Relaxed structures: In0.5Al0.1875Ga0.3125As/InP on InP(001)

Each layer is strained to the substrate's lattice, and an alloy is one quasirandom cell.

A superlattice of the two layers (Al4As24Ga6In38P24), relaxed in r2SCAN:
96
Lattice="8.3226 0 0 0 8.3226 0 0 0 35.209" pbc="T T T"
Ga 4.178 4.179 0.697
In 8.298 4.176 0.741
In 4.181 8.308 0.743
In 8.296 8.306 0.741
As 2.195 4.164 2.13
As 6.119 4.253 2.213
As 2.077 0.005 2.261
As 6.239 8.23 2.346
In 6.203 2.121 3.745
Al 6.203 6.203 3.715
In 2.127 2.127 3.753
In 2.121 6.203 3.751
As 8.209 6.13 5.13
As 4.279 6.24 5.249
As 0.001 2.188 5.255
As 4.168 2.078 5.373
Ga 8.285 4.197 6.635
In 8.288 8.286 6.643
Ga 4.195 4.193 6.65
Ga 4.201 8.288 6.664
As 2.078 4.273 7.941
As 6.24 4.171 8.051
As 2.187 8.218 8.053
As 6.138 0.004 8.163
In 2.116 2.121 9.447
Al 2.118 6.207 9.44
Ga 6.204 2.125 9.456
Al 6.212 6.214 9.451
As 0.003 6.239 10.709
As 8.214 2.082 10.835
As 4.167 6.126 10.836
As 4.27 2.193 10.959
In 8.286 4.202 12.344
In 4.202 8.283 12.342
In 8.276 8.279 12.339
Ga 4.207 4.202 12.374
As 2.175 4.167 13.749
As 2.077 0.001 13.831
As 6.155 4.283 13.883
As 6.24 8.205 13.967
In 2.102 2.106 15.349
In 6.225 2.103 15.355
In 2.099 6.222 15.358
Al 6.224 6.224 15.395
As 4.254 6.237 16.845
As 8.231 6.216 16.806
As 0.005 2.101 16.888
As 4.16 2.082 16.929
In 8.308 4.182 18.444
In 4.175 8.298 18.447
In 8.308 8.299 18.398
In 4.176 4.183 18.453
P 2.078 4.179 19.892
P 6.245 4.164 19.925
P 2.068 8.301 19.874
P 6.254 8.316 19.907
In 2.077 2.074 21.334
In 6.245 2.074 21.371
In 2.077 6.245 21.374
In 6.246 6.245 21.381
P 0.009 2.078 22.821
P 4.152 2.077 22.816
P 0.003 6.241 22.839
P 4.159 6.242 22.833
In 0.003 0.003 24.292
In 4.159 0.003 24.29
In 0.003 4.155 24.292
In 4.159 4.155 24.29
P 6.242 0 25.75
P 2.08 -0.001 25.753
P 2.079 4.159 25.757
P 6.243 4.158 25.754
In 2.077 2.076 27.216
In 6.245 2.076 27.217
In 2.077 6.244 27.216
In 6.245 6.244 27.217
P 0.001 2.068 28.685
P 4.16 2.076 28.669
P 4.159 6.244 28.674
P 0.002 6.252 28.69
In 4.156 0.002 30.137
In 0.004 4.157 30.131
In 4.156 4.157 30.125
In 0.004 0.002 30.176
P 2.101 0.01 31.636
P 6.221 0.003 31.617
P 2.083 4.15 31.594
P 6.239 4.157 31.575
In 6.221 6.222 33.049
In 2.101 2.1 33.103
In 6.221 2.1 33.061
In 2.1 6.223 33.061
P 8.302 2.08 34.514
P 8.317 6.242 34.477
P 4.183 2.175 34.593
P 4.165 6.149 34.556
